Relaxed structures from a DFT study of an N dangling bond (backed by two Si) near the interface of Si3N4 on the polar faces of GaN

They can include metastable forms and reference structures, such as a clean host or a free molecule. Learned potentials proposed many of the starting structures, and made any amorphous part.

A periodic cell (Ga75H20N146Si50, charge -1), relaxed in r2SCAN:
291
Lattice="11.4786 0 0 -0.4415 11.4701 0 -0.2932 -0.2245 23.9293" pbc="T T T"
H 7.242 10.302 0.019
N 10.161 1.231 0.444
N 0.033 6.628 0.545
N 9.184 4.403 0.685
N 1.685 0.431 0.841
N 6.994 1.965 0.797
N 3.839 2.713 0.838
N 0.763 3.566 0.836
N 6.133 4.981 0.762
N 2.167 8.855 0.827
N 10.538 9.634 0.779
N 4.303 11.09 0.778
N 3.058 5.776 0.865
N 8.304 7.355 0.923
N 5.264 8.078 0.889
N 7.417 10.403 1.008
Ga 8.74 2.498 1.246
Ga 10.135 7.837 1.343
Ga 9.232 10.973 1.312
Ga 6.528 0.273 1.443
Ga 3.373 0.9 1.45
Ga 0.402 1.679 1.356
Ga 5.692 3.172 1.404
Ga 10.951 4.874 1.416
Ga 4.754 6.261 1.409
Ga 1.783 7.028 1.362
Ga 0.84 10.181 1.383
Ga 2.583 4.084 1.461
Ga 7.847 5.56 1.455
Ga 3.917 9.338 1.487
Ga 6.999 8.614 1.554
N 0.355 1.74 3.334
N 8.795 2.503 3.266
N 10.967 4.831 3.337
N 1.692 7.088 3.348
N 10.105 7.845 3.306
N 9.219 10.936 3.292
N 6.531 0.195 3.397
N 3.472 0.946 3.401
N 5.652 3.259 3.365
N 2.569 4.001 3.404
N 7.874 5.549 3.376
N 4.814 6.316 3.38
N 3.908 9.362 3.407
N 0.813 10.121 3.357
N 7 8.611 3.458
Ga 1.68 0.449 3.986
Ga 10.09 1.235 3.989
Ga 7.011 1.995 3.956
Ga 3.899 2.733 4.026
Ga 0.802 3.508 3.995
Ga 9.209 4.266 3.979
Ga 6.101 5.029 4.017
Ga 3.023 5.805 3.982
Ga -0.053 6.601 4.014
Ga 8.35 7.334 4.014
Ga 2.12 8.86 4.02
Ga 10.529 9.645 3.974
Ga 7.455 10.426 4.003
Ga 5.228 8.082 4.056
Ga 4.342 11.156 4.053
N 7.003 1.985 5.925
N 0.807 3.508 5.948
N 9.212 4.273 5.927
N 3.019 5.803 5.945
N 10.525 9.645 5.931
N 1.685 0.454 5.958
N 10.091 1.22 5.95
N 3.898 2.74 5.974
N 6.111 5.031 5.955
N -0.069 6.581 5.958
N 8.341 7.343 5.953
N 5.224 8.094 5.988
N 2.127 8.873 5.967
N 7.452 10.412 5.953
N 4.34 11.157 5.995
Ga 6.557 0.205 6.599
Ga 3.443 0.963 6.623
Ga 0.376 1.73 6.625
Ga 8.76 2.49 6.583
Ga 5.67 3.242 6.591
Ga 2.573 4.021 6.602
Ga 10.978 4.786 6.589
Ga 7.881 5.551 6.562
Ga 4.781 6.297 6.601
Ga 1.709 7.083 6.596
Ga 10.101 7.876 6.604
Ga 7.002 8.623 6.579
Ga 3.891 9.369 6.614
Ga 0.804 10.148 6.623
Ga 9.213 10.908 6.611
N 8.755 2.493 8.529
N 5.661 3.236 8.536
N 10.991 4.788 8.534
N 7.875 5.564 8.493
N 4.785 6.286 8.544
N 1.713 7.085 8.535
N 10.107 7.902 8.549
N 6.994 8.626 8.519
N 6.543 0.189 8.555
N 3.442 0.963 8.575
N 0.385 1.727 8.592
N 2.572 4.015 8.557
N 3.888 9.354 8.55
N 0.81 10.144 8.59
N 9.21 10.904 8.566
Ga 9.203 4.299 9.125
Ga -0.059 6.595 9.147
Ga 8.332 7.35 9.127
Ga 5.232 8.08 9.145
Ga 10.081 1.223 9.198
Ga 6.987 1.976 9.184
Ga 3.893 2.748 9.222
Ga 6.127 5.014 9.163
Ga 3.01 5.796 9.204
Ga 2.129 8.856 9.228
Ga 7.441 10.396 9.198
Ga 4.315 11.138 9.184
Ga 1.701 0.439 9.285
Ga 0.827 3.513 9.251
Ga 10.539 9.677 9.297
N 9.196 4.337 11.033
N 8.342 7.372 11.034
N 10.058 1.236 11.127
N 6.98 1.957 11.137
N 6.14 4.981 11.108
N 3.003 5.797 11.145
N -0.064 6.627 11.06
N 5.243 8.043 11.076
N 4.274 11.089 11.117
N 3.89 2.753 11.171
N 0.821 3.525 11.241
N 2.142 8.828 11.179
N 7.425 10.393 11.161
N 1.708 0.422 11.255
N 10.545 9.74 11.323
Ga 6.472 0.159 11.723
Ga 8.764 2.562 11.691
Ga 10.943 4.861 11.684
Ga 7.88 5.61 11.733
Ga 4.797 6.246 11.71
Ga 10.087 7.89 11.745
Ga 7 8.581 11.71
Ga 5.665 3.213 11.778
Ga 1.669 7.043 11.823
Ga 3.929 9.278 11.756
Ga 3.476 0.959 11.87
Ga 0.341 1.707 11.855
Ga 2.597 4.047 11.934
Ga 9.117 11.008 11.901
Ga 0.922 10.1 12.014
H 3.691 1.096 13.44
H 0.211 1.505 13.389
N 8.902 2.957 13.511
N 6.122 0.033 13.558
N 10.787 5.193 13.598
N 8.079 5.765 13.626
N 5.002 6.101 13.604
N 9.998 7.809 13.636
N 6.986 8.271 13.593
N 1.403 7.121 13.739
N 4.061 8.681 13.741
N 2.95 4.266 13.803
N 9.033 0.014 13.931
N 5.583 3.136 13.868
H -0.026 4.526 14.026
N 1.568 9.811 13.957
H 6.557 3.397 14.075
H 4.263 9.615 14.13
Si 9.125 4.558 14.174
Si 8.401 7.392 14.157
Si 5.501 7.606 14.195
Si -0.221 6.815 14.273
Si 4.553 4.645 14.362
H 0.429 2.669 14.466
Si 2.382 8.329 14.481
H 9.329 10.998 14.491
Si 5.632 1.35 14.604
Si 6.986 11.203 14.628
Si 8.837 1.801 14.751
N 0.543 3.401 15.169
N 7.266 1.387 15.318
Si 2.16 3.897 15.272
Si 0.899 10.597 15.253
N 1.536 0.801 15.508
N 10.678 10.647 15.674
N 9.155 4.309 15.785
N 4.668 0.462 15.908
N 10.108 1.828 15.932
N 3.377 2.739 15.852
N 5.699 7.653 15.904
N 8.474 7.859 15.856
N 6.6 10.178 15.921
N -0.362 6.793 16.021
N 4.714 4.834 16.091
Si 10.541 3.509 16.166
N 2.814 8.04 16.167
Si -0.092 0.813 16.283
Si 3.03 1.176 16.28
N 1.958 5.255 16.397
Si 7.051 8.589 16.434
Si 9.805 7.542 16.89
Si 4.383 7.926 16.901
N 1.291 10.019 16.894
Si 5.282 10.862 16.915
Si 4.545 3.344 16.985
H 6.439 2.077 17.077
Si 3.447 5.392 17.199
Si 0.495 5.731 17.158
Si -0.367 10.186 17.289
N 4.254 9.576 17.529
N -0.371 4.194 17.624
Si 2.515 9.163 17.598
N 5.701 2.362 17.729
H 6.816 6.041 17.823
N 2.602 1.346 17.931
N 10.303 8.902 17.933
N -0.129 0.303 18.008
N 9.418 6.437 18.115
N 4.069 6.695 18.102
N 7.088 8.767 18.149
N 6.863 0.116 18.176
N 3.501 4.002 18.204
H 2.029 0.615 18.326
H 8.796 2.129 18.572
N 0.616 6.738 18.6
Si 7.943 5.966 18.762
Si 2.675 2.728 18.935
Si 7.381 10.354 18.88
Si 10.071 3.889 19.029
N 9.651 2.2 19.121
Si 5.927 1.271 19.151
N 8.36 4.412 19.337
N 2.121 8.845 19.337
Si 10.37 0.68 19.409
Si 10.575 6.511 19.383
N 8.987 10.665 19.506
Si 10.12 9.287 19.633
Si 6.515 8.113 19.711
Si 4.283 6.27 19.823
Si 1.615 7.261 19.94
N 4.987 -0.069 19.956
N 1.306 3.021 19.972
N 3.813 2.299 20.127
N 10.928 4.97 20.086
N 5.435 4.896 20.174
N 7.511 6.847 20.232
N 2.577 5.856 20.282
N 9.916 7.773 20.338
N 4.907 7.916 20.273
N 6.648 9.745 20.317
N 6.404 2.467 20.377
Si 7.124 4.033 20.431
N 2.15 0.314 20.514
Si 1.123 4.648 20.609
N -0.017 9.884 20.591
Si 1.725 10.058 20.579
Si 3.783 0.738 20.794
Si 4.902 3.363 20.756
Si 4.79 9.727 20.8
N 10.994 0.932 21.136
Si 1.135 1.593 21.053
H -0.38 10.696 21.107
Si 8.694 7.363 21.461
H 0.171 8.227 21.526
N 0.717 7.366 21.574
N 3.145 9.868 21.678
Si 7.265 10.082 21.915
N 8.37 0.274 22.151
N 7.367 4.297 22.177
N 0.78 4.825 22.326
N 8.198 8.728 22.329
N 4.521 3.632 22.417
N 9.55 6.021 22.368
N 5.536 10.14 22.407
H 7.569 0.813 22.498
N 4.083 0.934 22.475
Si 9.809 1.254 22.49
N 1.678 2.293 22.543
N 10.124 3.029 22.525
H 5.497 6.119 22.567
Si -0.159 6.234 22.645
Si 8.973 4.393 22.834
Si 5.791 4.72 22.938
Si 3.431 2.401 23.043
Si 0.384 3.348 23.042
Si 4.055 10.82 22.953
H 1.93 8.628 23.734
H 10.173 9.392 23.687
H 7.958 7.29 23.841
H 5.011 7.911 23.799

A periodic cell (Ga75H20N146Si50, net moment 1 μB), relaxed in r2SCAN:
291
Lattice="11.4786 0 0 -0.4415 11.4701 0 -0.2932 -0.2245 23.9293" pbc="T T T"
H 7.244 10.305 0.023
N 10.159 1.231 0.445
N 0.032 6.628 0.542
N 9.182 4.404 0.686
N 1.684 0.433 0.842
N 6.991 1.966 0.798
N 3.836 2.713 0.84
N 0.761 3.566 0.835
N 6.13 4.981 0.765
N 2.166 8.857 0.831
N 10.537 9.636 0.783
N 4.301 11.091 0.782
N 3.056 5.777 0.864
N 8.303 7.355 0.927
N 5.264 8.079 0.894
N 7.416 10.405 1.013
Ga 8.737 2.499 1.251
Ga 10.134 7.84 1.347
Ga 9.231 10.973 1.317
Ga 6.527 0.274 1.448
Ga 0.401 1.679 1.359
Ga 5.69 3.172 1.408
Ga 10.949 4.875 1.418
Ga 4.751 6.262 1.413
Ga 1.782 7.03 1.364
Ga 0.84 10.183 1.386
Ga 3.371 0.901 1.455
Ga 2.581 4.086 1.464
Ga 7.845 5.561 1.459
Ga 3.916 9.338 1.492
Ga 6.998 8.615 1.558
N 0.355 1.743 3.337
N 8.796 2.506 3.27
N 10.967 4.834 3.339
N 10.106 7.848 3.31
N 9.22 10.939 3.298
N 6.532 0.198 3.402
N 3.473 0.949 3.406
N 5.653 3.262 3.369
N 2.569 4.004 3.407
N 7.874 5.551 3.38
N 4.814 6.318 3.384
N 1.692 7.091 3.351
N 3.909 9.365 3.412
N 0.814 10.125 3.361
N 7.002 8.614 3.463
Ga 1.68 0.452 3.988
Ga 10.091 1.239 3.992
Ga 7.012 1.998 3.96
Ga 3.9 2.736 4.028
Ga 0.802 3.511 3.998
Ga 9.21 4.269 3.982
Ga 6.101 5.031 4.02
Ga 3.024 5.808 3.982
Ga -0.052 6.603 4.016
Ga 8.351 7.336 4.016
Ga 2.121 8.863 4.021
Ga 10.53 9.648 3.975
Ga 7.456 10.429 4.006
Ga 5.228 8.085 4.057
Ga 4.343 11.159 4.056
N 7.007 1.99 5.932
N 9.215 4.277 5.934
N 3.022 5.807 5.948
N 10.528 9.65 5.936
N 1.687 0.46 5.962
N 10.093 1.226 5.957
N 3.902 2.745 5.979
N 0.809 3.512 5.955
N 6.115 5.035 5.962
N -0.066 6.585 5.963
N 8.344 7.346 5.958
N 5.227 8.098 5.991
N 2.13 8.878 5.97
N 7.454 10.417 5.959
N 4.343 11.162 6
Ga 6.56 0.212 6.599
Ga 3.445 0.968 6.622
Ga 0.379 1.734 6.626
Ga 8.763 2.495 6.587
Ga 5.673 3.246 6.593
Ga 2.577 4.026 6.6
Ga 10.98 4.791 6.593
Ga 7.885 5.555 6.565
Ga 4.784 6.302 6.6
Ga 1.712 7.088 6.594
Ga 10.103 7.88 6.601
Ga 7.004 8.627 6.576
Ga 3.894 9.373 6.612
Ga 0.809 10.154 6.62
Ga 9.216 10.915 6.611
N 8.759 2.501 8.542
N 5.668 3.24 8.545
N 10.993 4.793 8.546
N 7.882 5.568 8.503
N 4.79 6.291 8.547
N 1.718 7.092 8.536
N 6.998 8.631 8.52
N 6.548 0.199 8.562
N 3.446 0.97 8.577
N 0.388 1.731 8.601
N 2.578 4.022 8.56
N 10.111 7.909 8.551
N 3.893 9.36 8.551
N 0.818 10.152 8.592
N 9.216 10.915 8.574
Ga 9.206 4.304 9.133
Ga -0.053 6.605 9.14
Ga 8.336 7.359 9.121
Ga 5.235 8.086 9.14
Ga 10.085 1.234 9.202
Ga 6.994 1.983 9.191
Ga 3.898 2.754 9.218
Ga 0.835 3.518 9.244
Ga 6.13 5.021 9.159
Ga 3.015 5.804 9.2
Ga 2.135 8.863 9.222
Ga 7.444 10.401 9.188
Ga 4.319 11.145 9.176
Ga 1.708 0.446 9.285
Ga 10.547 9.684 9.285
N 8.348 7.382 11.035
N 10.059 1.253 11.147
N 9.202 4.343 11.06
N 6.146 4.988 11.11
N 3.008 5.805 11.145
N -0.057 6.639 11.06
N 5.248 8.05 11.076
N 4.278 11.097 11.113
N 6.994 1.965 11.161
N 3.898 2.76 11.172
N 0.831 3.53 11.243
N 2.148 8.837 11.179
N 7.431 10.398 11.157
N 1.718 0.432 11.267
N 10.556 9.749 11.318
Ga 6.477 0.158 11.717
Ga 8.767 2.574 11.708
Ga 10.966 4.871 11.654
Ga 7.875 5.63 11.72
Ga 4.801 6.255 11.706
Ga 10.094 7.903 11.733
Ga 7.001 8.591 11.704
Ga 5.668 3.222 11.779
Ga 1.679 7.055 11.817
Ga 3.935 9.286 11.751
Ga 3.491 0.968 11.865
Ga 0.353 1.714 11.856
Ga 2.608 4.056 11.926
Ga 9.127 11.003 11.87
Ga 0.932 10.107 12.012
H 3.763 1.121 13.445
H 0.207 1.515 13.392
N 6.104 -0.007 13.548
N 8.931 2.967 13.579
N 10.812 5.206 13.591
N 8.097 5.786 13.631
N 5.022 6.102 13.601
N 10.004 7.827 13.631
N 6.987 8.287 13.593
N 1.409 7.128 13.74
N 4.064 8.681 13.742
N 2.961 4.275 13.798
N 9.027 -0.011 13.933
N 5.586 3.133 13.867
H 0.003 4.54 14.011
N 1.572 9.814 13.958
H 6.56 3.379 14.086
Si 9.177 4.6 14.093
H 4.269 9.619 14.124
Si 8.406 7.427 14.153
Si 5.501 7.611 14.196
Si -0.21 6.845 14.264
H 0.467 2.642 14.443
Si 4.566 4.649 14.357
Si 2.391 8.336 14.481
H 9.327 10.962 14.481
Si 5.599 1.324 14.578
Si 6.959 11.163 14.619
Si 8.838 1.702 14.716
N 0.569 3.382 15.143
N 7.258 1.364 15.281
Si 2.187 3.898 15.265
Si 0.895 10.589 15.253
N 1.522 0.795 15.509
N 10.669 10.634 15.675
N 3.376 2.728 15.846
N 9.196 4.279 15.76
N 4.657 0.448 15.904
N 10.096 1.819 15.915
N 5.694 7.643 15.906
N 8.469 7.863 15.855
N 6.588 10.166 15.929
N -0.4 6.766 16.008
N 4.71 4.826 16.088
Si 10.631 3.442 16.158
N 2.806 8.033 16.169
Si -0.1 0.79 16.288
Si 3.023 1.167 16.28
N 1.953 5.247 16.395
Si 7.038 8.581 16.445
Si 9.79 7.552 16.898
Si 4.377 7.918 16.902
N 1.284 10.011 16.893
Si 5.271 10.855 16.921
Si 4.543 3.333 16.982
H 6.427 2.053 17.07
Si 0.498 5.744 17.149
Si 3.447 5.385 17.203
Si -0.369 10.177 17.295
N 4.247 9.569 17.531
N 11.068 4.211 17.594
Si 2.51 9.157 17.603
N 5.697 2.351 17.723
H 6.805 6.037 17.828
N 2.594 1.341 17.927
N 10.296 8.897 17.937
N -0.142 0.297 18.005
N 9.401 6.425 18.103
N 4.063 6.689 18.102
N 6.855 0.11 18.175
N 3.496 3.991 18.196
N 7.083 8.758 18.155
H 2.043 0.602 18.337
H 8.753 2.121 18.624
N 0.605 6.738 18.586
Si 7.926 5.969 18.775
Si 2.673 2.72 18.936
Si 7.371 10.349 18.884
Si 10.045 3.883 19.035
N 9.647 2.195 19.104
Si 5.916 1.264 19.155
N 8.346 4.408 19.331
N 2.109 8.839 19.337
Si 10.362 0.675 19.417
Si 10.565 6.506 19.376
N 8.979 10.661 19.503
Si 10.11 9.284 19.641
Si 6.504 8.109 19.721
Si 4.277 6.265 19.827
Si 1.606 7.256 19.94
N 4.978 -0.075 19.955
N 1.295 3.015 19.959
N 3.809 2.292 20.125
N 10.925 4.962 20.065
N 5.425 4.89 20.169
N 7.501 6.842 20.239
N 2.564 5.848 20.27
N 9.902 7.764 20.328
N 4.895 7.911 20.276
N 6.639 9.741 20.32
N 6.398 2.463 20.374
Si 7.112 4.029 20.437
N 2.141 0.31 20.509
Si 1.119 4.641 20.607
N -0.028 9.88 20.593
Si 1.717 10.054 20.583
Si 3.775 0.73 20.798
Si 4.894 3.357 20.759
Si 4.781 9.725 20.806
N 10.986 0.929 21.133
Si 1.128 1.589 21.052
H -0.389 10.692 21.11
Si 8.69 7.358 21.468
H 0.164 8.222 21.519
N 0.706 7.358 21.561
N 3.137 9.868 21.678
Si 7.258 10.081 21.92
N 8.363 0.272 22.15
N 7.361 4.295 22.176
N 0.77 4.821 22.318
N 8.197 8.729 22.324
N 4.515 3.63 22.417
N 9.547 6.016 22.362
N 5.528 10.138 22.408
H 7.562 0.811 22.502
N 4.076 0.932 22.475
Si 9.801 1.251 22.499
N 1.672 2.294 22.536
N 10.118 3.026 22.521
H 5.492 6.115 22.565
Si -0.164 6.231 22.648
Si 8.967 4.389 22.837
Si 5.785 4.718 22.944
Si 3.426 2.399 23.047
Si 0.378 3.345 23.042
Si 4.05 10.82 22.961
H 1.931 8.632 23.738
H 10.173 9.396 23.691
H 7.956 7.289 23.845
H 5.01 7.91 23.803

A periodic cell (Ga75H20N146Si50, charge +1), relaxed in r2SCAN:
291
Lattice="11.4786 0 0 -0.4415 11.4701 0 -0.2932 -0.2245 23.9293" pbc="T T T"
H 7.241 10.302 0.022
N 10.159 1.231 0.442
N 0.029 6.63 0.538
N 9.181 4.404 0.684
N 6.99 1.965 0.79
N 3.837 2.715 0.838
N 0.758 3.567 0.833
N 6.128 4.981 0.763
N 2.166 8.859 0.827
N 10.537 9.637 0.778
N 4.299 11.092 0.781
N 1.683 0.439 0.864
N 3.051 5.777 0.884
N 8.301 7.355 0.923
N 5.262 8.08 0.89
N 7.415 10.404 1.01
Ga 8.733 2.498 1.255
Ga 10.128 7.842 1.348
Ga 9.229 10.973 1.319
Ga 0.389 1.687 1.366
Ga 5.693 3.171 1.412
Ga 10.945 4.875 1.421
Ga 4.759 6.266 1.414
Ga 1.772 7.039 1.37
Ga 0.836 10.177 1.386
Ga 6.53 0.275 1.45
Ga 3.382 0.904 1.463
Ga 2.576 4.075 1.469
Ga 7.844 5.561 1.46
Ga 3.916 9.339 1.494
Ga 6.997 8.615 1.56
N 0.354 1.743 3.337
N 8.794 2.505 3.268
N 10.965 4.834 3.338
N 1.69 7.091 3.348
N 10.105 7.849 3.307
N 9.219 10.939 3.295
N 6.531 0.198 3.4
N 3.471 0.949 3.406
N 5.652 3.261 3.368
N 2.568 4.005 3.406
N 7.873 5.551 3.378
N 4.81 6.317 3.379
N 3.907 9.365 3.41
N 0.813 10.127 3.356
N 7 8.613 3.462
Ga 1.679 0.453 3.994
Ga 10.087 1.238 3.994
Ga 7.01 1.997 3.964
Ga 3.9 2.736 4.031
Ga 0.799 3.512 4.002
Ga 9.208 4.268 3.983
Ga 6.1 5.031 4.02
Ga 3.022 5.809 3.988
Ga -0.056 6.604 4.017
Ga 8.35 7.336 4.017
Ga 2.121 8.865 4.022
Ga 10.528 9.649 3.976
Ga 7.454 10.428 4.008
Ga 5.227 8.085 4.058
Ga 4.344 11.158 4.059
N 7.006 1.989 5.932
N 9.214 4.276 5.932
N 3.021 5.807 5.948
N 10.528 9.649 5.934
N 1.686 0.459 5.962
N 10.092 1.226 5.955
N 3.9 2.745 5.979
N 0.809 3.511 5.954
N 6.113 5.035 5.96
N -0.067 6.584 5.961
N 8.343 7.346 5.956
N 5.225 8.096 5.99
N 2.128 8.877 5.969
N 7.454 10.416 5.958
N 4.341 11.161 6
Ga 6.559 0.21 6.6
Ga 3.445 0.967 6.624
Ga 0.378 1.733 6.627
Ga 8.762 2.494 6.586
Ga 5.672 3.246 6.593
Ga 2.575 4.025 6.603
Ga 10.978 4.79 6.592
Ga 7.884 5.555 6.563
Ga 4.784 6.301 6.602
Ga 1.711 7.087 6.595
Ga 10.102 7.88 6.601
Ga 7.003 8.626 6.576
Ga 3.893 9.372 6.612
Ga 0.807 10.153 6.622
Ga 9.215 10.913 6.61
N 8.759 2.499 8.538
N 5.666 3.24 8.545
N 10.993 4.792 8.543
N 7.881 5.567 8.5
N 4.789 6.29 8.549
N 1.718 7.089 8.537
N 6.997 8.629 8.519
N 6.548 0.196 8.561
N 3.445 0.969 8.579
N 0.388 1.73 8.601
N 2.577 4.02 8.562
N 10.11 7.907 8.55
N 3.892 9.358 8.552
N 0.817 10.151 8.594
N 9.216 10.913 8.571
Ga 9.206 4.302 9.127
Ga -0.055 6.603 9.139
Ga 8.335 7.356 9.12
Ga 5.236 8.085 9.139
Ga 10.085 1.231 9.199
Ga 6.994 1.981 9.185
Ga 3.898 2.752 9.217
Ga 0.832 3.516 9.244
Ga 6.131 5.019 9.156
Ga 3.014 5.802 9.199
Ga 2.134 8.861 9.22
Ga 7.445 10.399 9.186
Ga 4.319 11.143 9.175
Ga 1.707 0.445 9.285
Ga 10.545 9.682 9.283
N 8.347 7.378 11.035
N 10.062 1.25 11.143
N 9.202 4.341 11.051
N 6.148 4.986 11.11
N -0.058 6.636 11.06
N 5.248 8.047 11.078
N 4.279 11.094 11.114
N 6.992 1.962 11.155
N 3.898 2.758 11.178
N 0.831 3.53 11.245
N 3.01 5.802 11.151
N 2.147 8.833 11.179
N 7.433 10.395 11.155
N 1.72 0.431 11.271
N 10.554 9.745 11.32
Ga 6.481 0.155 11.708
Ga 8.769 2.572 11.702
Ga 10.96 4.868 11.658
Ga 7.881 5.622 11.716
Ga 4.805 6.252 11.7
Ga 10.092 7.899 11.728
Ga 7.002 8.588 11.701
Ga 3.933 9.282 11.744
Ga 5.673 3.22 11.77
Ga 1.676 7.052 11.811
Ga 3.494 0.963 11.864
Ga 0.351 1.714 11.857
Ga 2.607 4.052 11.917
Ga 9.127 11.004 11.87
Ga 0.928 10.105 12.003
H 3.785 1.124 13.449
H 0.208 1.526 13.396
N 6.117 -0.005 13.543
N 8.923 2.967 13.561
N 10.804 5.201 13.59
N 8.09 5.78 13.631
N 5.023 6.095 13.604
N 9.998 7.81 13.63
N 6.984 8.284 13.594
N 1.412 7.113 13.741
N 4.06 8.674 13.744
N 2.967 4.273 13.815
N 9.03 -0.004 13.931
N 5.587 3.131 13.873
H -0.007 4.532 14.007
N 1.565 9.802 13.957
H 6.564 3.373 14.084
Si 9.167 4.588 14.132
H 4.264 9.613 14.123
Si 8.398 7.419 14.158
Si 5.499 7.613 14.196
Si -0.212 6.829 14.264
Si 4.584 4.641 14.367
H 0.455 2.656 14.452
Si 2.388 8.33 14.476
H 9.331 10.973 14.48
Si 5.605 1.321 14.565
Si 6.97 11.167 14.617
Si 8.838 1.722 14.717
N 0.557 3.388 15.161
Si 0.891 10.585 15.249
N 7.256 1.366 15.285
Si 2.165 3.907 15.283
N 1.525 0.792 15.503
N 10.668 10.637 15.673
N 9.202 4.332 15.781
N 4.656 0.457 15.896
N 10.092 1.819 15.92
N 3.361 2.743 15.855
N 5.694 7.642 15.907
N 8.468 7.862 15.857
N 6.587 10.167 15.925
N -0.384 6.786 16.015
N 4.719 4.828 16.096
Si 10.585 3.463 16.155
N 2.807 8.027 16.171
Si -0.101 0.797 16.282
Si 3.024 1.165 16.268
N 1.954 5.252 16.414
Si 7.039 8.583 16.442
Si 9.791 7.551 16.897
Si 4.38 7.917 16.904
N 1.282 10.009 16.891
Si 5.274 10.863 16.911
Si 4.553 3.337 16.984
H 6.436 2.057 17.071
Si 3.455 5.389 17.21
Si 0.487 5.75 17.154
Si -0.372 10.181 17.292
N 4.241 9.574 17.518
N 11.066 4.214 17.607
Si 2.506 9.158 17.602
N 5.697 2.345 17.72
H 6.812 6.034 17.825
N 2.596 1.34 17.919
N 10.296 8.899 17.938
N -0.136 0.301 18.005
N 9.411 6.433 18.115
N 4.068 6.692 18.107
N 6.849 0.11 18.173
N 3.501 3.989 18.196
N 7.081 8.761 18.154
H 2.005 0.616 18.302
H 8.765 2.123 18.607
N 0.608 6.741 18.596
Si 7.934 5.968 18.77
Si 2.678 2.713 18.934
Si 7.371 10.351 18.882
Si 10.045 3.882 19.037
N 9.648 2.197 19.109
Si 5.912 1.262 19.156
N 8.358 4.413 19.342
N 2.112 8.839 19.335
Si 10.365 0.678 19.414
Si 10.57 6.518 19.385
N 8.979 10.667 19.501
Si 10.108 9.293 19.636
Si 6.51 8.114 19.718
Si 4.287 6.268 19.83
Si 1.615 7.259 19.942
N 4.981 -0.082 19.955
N 1.309 3.015 19.964
N 3.827 2.283 20.11
N 10.949 4.966 20.061
N 5.431 4.891 20.164
N 7.508 6.846 20.237
N 2.572 5.849 20.273
N 9.901 7.774 20.337
N 4.902 7.912 20.276
N 6.644 9.743 20.321
N 6.403 2.464 20.369
Si 7.12 4.027 20.439
N 2.144 0.311 20.502
Si 1.143 4.642 20.613
N -0.026 9.879 20.594
Si 1.719 10.056 20.58
Si 3.778 0.726 20.796
Si 4.898 3.357 20.756
Si 4.785 9.723 20.808
N 10.987 0.927 21.132
Si 1.128 1.584 21.053
H -0.39 10.687 21.116
Si 8.686 7.358 21.474
H 0.171 8.229 21.521
N 0.7 7.356 21.553
N 3.136 9.867 21.677
Si 7.259 10.084 21.922
N 8.363 0.273 22.152
N 7.361 4.295 22.175
N 0.776 4.819 22.319
N 8.192 8.727 22.328
N 4.512 3.63 22.411
N 9.551 6.009 22.351
N 5.528 10.137 22.408
H 7.566 0.807 22.521
N 4.076 0.931 22.472
Si 9.801 1.249 22.501
N 1.671 2.287 22.539
N 10.119 3.026 22.515
H 5.489 6.113 22.559
Si -0.164 6.228 22.65
Si 8.966 4.384 22.839
Si 5.784 4.717 22.944
Si 3.429 2.397 23.048
Si 0.375 3.342 23.042
Si 4.051 10.82 22.963
H 1.933 8.633 23.734
H 10.171 9.396 23.687
H 7.949 7.29 23.843
H 5.01 7.913 23.799
